Relaxed point defects in InGaAuAgO4 (P2/m)

Each is one defect in a periodic cell, named by the atoms that it adds and removes. Nearby atoms may have rearranged, and its site needn't be the most stable one. Unless it was free, the lattice is the bulk crystal's, which may come from another functional.

In in place of one Ag atom (Ag7Au8Ga8In9O32, charge +2), loosely relaxed in r2SCAN:
64
Lattice="-3.6268 6.3231 -6.2078 -3.6268 -6.3231 -6.2078 -10.8837 0 -0.0059" pbc="T T T"
O -16.248 -0.002 -11.359
O -10.746 0.002 -11.35
Ag -8.163 -1.607 -9.316
Ag -13.6 -1.548 -9.319
Au -10.77 0.009 -9.308
Au -5.556 0.005 -9.323
Ag -13.604 1.579 -9.318
In -8.168 1.624 -9.315
Au -10.767 3.152 -9.306
O -11.012 -3.164 -7.263
O -5.56 -3.177 -7.271
O -10.959 -0.001 -7.277
O -5.578 0.006 -7.28
O -8.035 1.581 -7.271
O -10.956 3.161 -7.277
O -5.578 3.155 -7.283
O -13.474 -4.745 -7.211
O -8.029 -4.744 -7.202
O -13.453 -1.559 -7.229
O -8.027 -1.578 -7.197
O -13.45 1.578 -7.233
O -13.452 4.719 -7.227
O -8.026 4.735 -7.197
In -14.511 -3.149 -6.277
In -9.077 -6.317 -6.211
Ga -11.802 -4.744 -6.205
Ga -6.356 -4.744 -6.23
In -9.076 -3.171 -6.212
Ga -11.791 -1.582 -6.214
Ga -6.348 -1.582 -6.214
In -14.505 0.006 -6.218
In -9.071 -0.016 -6.161
Ga -11.778 1.578 -6.224
Ga -6.341 1.579 -6.193
In -14.504 3.152 -6.217
In -9.069 3.174 -6.152
Ga -11.79 4.742 -6.214
Ga -6.348 4.741 -6.211
O -10.131 -4.742 -5.196
O -4.662 -4.743 -5.151
O -12.625 -3.164 -5.153
O -10.128 -1.605 -5.2
O -4.67 -1.59 -5.224
O -12.571 -0.001 -5.165
O -7.139 0.014 -5.153
O -10.106 1.577 -5.218
O -4.668 1.579 -5.221
O -7.137 3.14 -5.151
O -12.567 3.156 -5.167
O -4.672 4.745 -5.227
O -10.129 4.763 -5.202
O -7.118 -3.172 -5.141
Au -1.93 -3.171 -3.117
Ag -9.981 -1.615 -3.109
Ag -4.533 -1.554 -3.107
Au -12.685 0.01 -3.12
Au -7.263 0.007 -3.101
Ag -9.977 1.579 -3.11
Ag -4.535 1.58 -3.107
Au -12.692 3.151 -3.122
Au -7.268 3.15 -3.1
O -7.385 0.002 -1.056
O -1.931 0.019 -1.063
In -10.884 -0.016 -0.06

In in place of one Ag atom (Ag7Au8Ga8In9O32, charge +1, atomic moments summing to 0.9 μB), loosely relaxed in r2SCAN:
64
Lattice="-3.6268 6.3231 -6.2078 -3.6268 -6.3231 -6.2078 -10.8837 0 -0.0059" pbc="T T T"
In -12.696 0.001 -12.414
O -16.236 -0.002 -11.368
O -10.753 0.002 -11.359
Au -10.874 -3.16 -9.299
Ag -13.597 -1.554 -9.322
Ag -8.161 -1.579 -9.314
Au -10.807 0.006 -9.308
Au -5.517 0.011 -9.32
Ag -13.603 1.579 -9.318
In -8.166 1.643 -9.315
Au -10.81 3.151 -9.308
O -11.001 -3.16 -7.257
O -5.57 -3.161 -7.29
O -10.971 0 -7.265
O -5.574 0.007 -7.27
O -10.971 3.16 -7.265
O -5.571 3.156 -7.27
O -13.454 -4.747 -7.224
O -8.03 -4.744 -7.207
O -13.453 -1.566 -7.233
O -8.031 -1.573 -7.192
O -13.46 1.579 -7.225
O -8.03 1.578 -7.18
O -13.453 4.724 -7.228
O -8.03 4.731 -7.192
In -14.511 -3.155 -6.283
Ga -11.794 -4.744 -6.205
Ga -6.353 -4.745 -6.244
In -9.07 -3.167 -6.207
Ga -11.791 -1.582 -6.215
Ga -6.349 -1.583 -6.213
In -14.511 -0.001 -6.225
In -9.07 -0.011 -6.153
Ga -11.787 1.578 -6.224
Ga -6.345 1.579 -6.178
In -14.511 3.158 -6.22
Ga -11.791 4.741 -6.214
Ga -6.348 4.74 -6.21
In -9.069 3.169 -6.148
O -10.121 -4.744 -5.203
O -4.667 -4.746 -5.244
O -12.611 -3.165 -5.165
O -7.125 -3.173 -5.153
O -10.128 -1.599 -5.197
O -4.667 -1.595 -5.233
O -12.581 -0.007 -5.171
O -10.127 1.578 -5.205
O -4.667 1.577 -5.216
O -12.579 3.159 -5.17
O -4.668 4.749 -5.229
O -10.129 4.757 -5.202
O -7.129 -0.006 -5.134
O -7.128 3.158 -5.134
Au -1.887 -3.168 -3.115
Ag -9.983 -1.61 -3.108
Ag -4.535 -1.571 -3.109
Au -12.705 -0.003 -3.129
Au -7.248 -0.012 -3.091
Ag -9.976 1.578 -3.111
Ag -4.535 1.581 -3.108
Au -12.704 3.169 -3.13
O -7.374 -0.002 -1.051
O -1.942 -0.001 -1.08
In -10.883 -0.013 -0.066

In in place of one Au atom (Ag8Au7Ga8In9O32, charge +2), loosely relaxed in r2SCAN:
64
Lattice="-3.6268 6.3231 -6.2078 -3.6268 -6.3231 -6.2078 -10.8837 0 -0.0059" pbc="T T T"
In -12.699 -0.006 -12.411
O -10.77 -0.009 -11.358
O -16.242 -0.001 -11.335
Au -16.319 -3.079 -9.321
Ag -13.579 -1.571 -9.307
Ag -8.192 -1.579 -9.327
Au -10.882 -0.001 -9.316
In -16.297 0.118 -9.322
Ag -13.55 1.571 -9.307
Ag -8.207 1.561 -9.324
Au -5.446 3.095 -9.312
O -11.002 -3.162 -7.272
O -5.552 -3.138 -7.281
O -10.998 -0.003 -7.274
O -5.522 0.001 -7.3
O -5.549 3.13 -7.279
O -10.998 3.154 -7.275
O -13.466 -4.748 -7.219
O -8.03 -4.744 -7.199
O -13.467 -1.577 -7.205
O -8.007 -1.579 -7.23
O -13.466 1.568 -7.206
O -8.003 1.567 -7.233
O -13.461 4.74 -7.215
O -8.031 4.73 -7.205
Ga -11.781 -4.732 -6.257
Ga -6.362 -4.752 -6.205
In -9.07 -3.166 -6.212
In -3.631 -3.167 -6.214
Ga -11.778 -1.581 -6.223
Ga -6.36 -1.604 -6.182
In -9.067 -0.007 -6.221
Ga -11.776 1.574 -6.219
Ga -6.359 1.59 -6.167
In -9.07 3.156 -6.213
In -3.625 3.157 -6.204
Ga -11.779 4.72 -6.248
Ga -6.363 4.74 -6.202
In -3.597 -0.006 -6.134
O -10.137 -4.754 -5.192
O -4.674 -4.757 -5.217
O -7.14 -3.173 -5.153
O -10.112 -1.59 -5.222
O -4.679 -1.586 -5.208
O -7.127 -0.009 -5.165
O -10.107 1.58 -5.222
O -4.674 1.575 -5.205
O -7.141 3.157 -5.152
O -10.133 4.745 -5.193
O -4.675 4.743 -5.221
O -12.593 -3.197 -5.142
O -12.555 -0.01 -5.143
O -12.584 3.181 -5.147
Au -7.256 -3.154 -3.11
Ag -9.952 -1.565 -3.119
Ag -4.556 -1.57 -3.099
Au -7.256 0.003 -3.109
Au -1.815 -0.001 -3.105
Ag -9.966 1.572 -3.119
Ag -4.554 1.573 -3.094
Au -7.256 3.159 -3.108
O -7.385 -0.002 -1.053
O -1.957 -0.007 -1.074
In -10.917 -0.006 -0.077

In in place of one Au atom (Ag8Au7Ga8In9O32, charge +1, atomic moments summing to 0.8 μB), loosely relaxed in r2SCAN:
64
Lattice="-3.6268 6.3231 -6.2078 -3.6268 -6.3231 -6.2078 -10.8837 0 -0.0059" pbc="T T T"
In -12.693 -0.004 -12.407
O -16.224 -0.004 -11.429
O -10.763 -0.006 -11.355
Au -16.323 -3.101 -9.318
Ag -13.6 -1.567 -9.308
Ag -8.169 -1.574 -9.325
Au -10.883 -0.01 -9.316
In -16.27 0.141 -9.321
Ag -13.561 1.563 -9.306
Ag -8.187 1.552 -9.325
Au -5.442 3.092 -9.314
Au -10.883 3.153 -9.317
O -11.005 -3.167 -7.275
O -5.557 -3.146 -7.27
O -11.006 -0.002 -7.277
O -5.553 3.147 -7.269
O -11.003 3.163 -7.273
O -13.471 -4.726 -7.245
O -8.021 -4.744 -7.193
O -13.477 -1.569 -7.2
O -8.012 -1.582 -7.219
O -5.547 -0.002 -7.207
O -13.473 1.564 -7.195
O -8.009 1.574 -7.222
O -13.468 4.719 -7.242
O -8.022 4.735 -7.196
Ga -11.79 -4.748 -6.259
Ga -6.352 -4.745 -6.204
In -9.071 -3.166 -6.214
In -3.632 -3.166 -6.214
Ga -11.79 -1.585 -6.224
Ga -6.35 -1.582 -6.181
In -9.073 -0.004 -6.228
Ga -11.787 1.579 -6.218
Ga -6.351 1.573 -6.169
In -9.071 3.157 -6.213
In -3.627 3.159 -6.202
Ga -11.791 4.741 -6.245
Ga -6.352 4.738 -6.201
In -3.625 -0.005 -6.129
O -4.667 -4.76 -5.223
O -10.131 -4.748 -5.206
O -12.588 -3.181 -5.157
O -7.138 -3.163 -5.152
O -10.12 -1.588 -5.232
O -4.673 -1.608 -5.18
O -10.117 1.578 -5.231
O -4.672 1.597 -5.18
O -12.583 3.173 -5.153
O -7.139 3.152 -5.153
O -10.129 4.741 -5.206
O -4.667 4.753 -5.223
O -12.566 -0.009 -5.145
O -7.159 -0.006 -5.146
Ag -9.966 -1.592 -3.133
Ag -4.547 -1.59 -3.084
Au -7.256 -0.005 -3.109
Au -1.814 -0.02 -3.104
Ag -9.973 1.582 -3.134
Ag -4.54 1.589 -3.083
Au -7.257 3.16 -3.11
O -7.356 -0.002 -1.072
O -1.948 -0.003 -1.07
In -10.892 -0.004 -0.08
